Relaxed surfaces of ZrTiC (Pmmn)

Miller indices refer to the conventional cell with roughly a = 3.2 Å, b = 4.6 Å, c = 6.2 Å. A slab's termination, or an adsorbate's site, needn't be the most stable one. Unless it was free, the lattice is the bulk crystal's, which may come from another functional.

A (001) slab (6 C, 6 Ti and 6 Zr atoms), relaxed in r2SCAN with the first 8 atoms held:
18
Lattice="3.1564 0 0 0 4.692 0 0 0 31.9441" pbc="T T F"
Ti 0.789 1.173 12.046
Ti 2.367 3.519 13.699
C 0.789 3.519 15.051
Zr 0.789 1.173 15.212
Zr 2.367 3.519 16.732
C 2.367 1.173 16.894
Ti 0.789 1.173 18.245
Ti 2.367 3.519 19.898
Ti 2.367 3.519 7.575
C 0.789 3.519 8.825
Zr 0.789 1.173 9.031
Zr 2.367 3.519 10.55
C 2.367 1.173 10.698
C 0.789 3.519 21.247
Zr 0.789 1.173 21.394
Zr 2.367 3.519 22.913
C 2.367 1.173 23.119
Ti 0.789 1.173 24.369

A (010) slab (6 C, 6 Ti and 6 Zr atoms), relaxed in r2SCAN:
18
Lattice="3.1564 0 0 0 6.199 0 0 0 26.73" pbc="T T F"
C 0.789 0.854 7.478
Zr 2.367 5.432 7.581
Ti 2.367 2.19 7.67
Ti 0.789 3.92 9.76
C 2.367 5.278 9.847
Zr 0.789 0.752 9.864
C 0.789 0.919 12.203
Ti 2.367 2.274 12.184
Zr 2.367 5.436 12.186
Zr 0.789 0.763 14.544
Ti 0.789 3.925 14.546
C 2.367 5.28 14.527
C 0.789 0.921 16.883
Zr 2.367 5.447 16.866
Ti 2.367 2.279 16.97
Zr 0.789 0.767 19.149
Ti 0.789 4.008 19.06
C 2.367 5.345 19.252

A (011) slab (8 C, 8 Ti and 8 Zr atoms), relaxed in r2SCAN:
24
Lattice="3.1564 0 0 0 7.7745 0 0 0 29.0119" pbc="T T F"
Zr 2.367 5.593 7.583
Ti 0.789 0.345 8.501
C 0.789 4.239 8.451
Ti 2.367 3.18 9.308
C 2.367 7.05 9.282
Zr 0.789 5.733 10.329
Zr 2.367 0.609 11.226
Ti 0.789 3.231 12.188
C 0.789 7.054 12.27
C 2.367 2.159 13.011
Ti 2.367 5.977 13.081
Zr 0.789 0.826 14.026
Zr 2.367 3.447 14.985
Ti 0.789 6.07 15.931
C 0.789 2.113 16.001
C 2.367 4.993 16.742
Ti 2.367 1.042 16.824
Zr 0.789 3.664 17.786
Zr 2.367 6.315 18.683
Ti 0.789 1.093 19.704
C 0.789 4.998 19.73
Ti 2.367 3.928 20.511
C 2.367 0.033 20.561
Zr 0.789 6.455 21.429

A (021) slab (10 C, 10 Ti and 10 Zr atoms), relaxed in r2SCAN with the first 12 atoms held:
30
Lattice="3.1564 0 0 0 13.2561 0 0 0 25.3856" pbc="T T F"
Zr 0.789 1.365 10.768
C 0.789 7.842 10.825
Ti 2.367 6.578 11.303
Ti 0.789 11.66 11.888
Zr 2.367 3.617 12.424
C 2.367 10.396 12.367
C 0.789 2.044 13.019
Zr 0.789 8.823 12.962
Ti 2.367 0.78 13.497
Ti 0.789 5.863 14.082
C 2.367 4.598 14.561
Zr 2.367 11.076 14.618
Ti 0.789 9.911 7.714
C 2.367 8.617 7.963
Zr 2.367 2.08 8.126
C 0.789 0.498 8.543
Zr 0.789 7.131 8.66
Ti 2.367 12.494 9.055
Ti 0.789 4.211 9.761
C 2.367 2.93 10.188
Zr 2.367 9.424 10.224
Zr 0.789 3.017 15.162
C 0.789 9.511 15.197
Ti 2.367 8.23 15.625
Ti 0.789 13.203 16.331
Zr 2.367 5.31 16.726
C 2.367 11.942 16.843
Zr 0.789 10.361 17.259
C 0.789 3.823 17.423
Ti 2.367 2.53 17.672
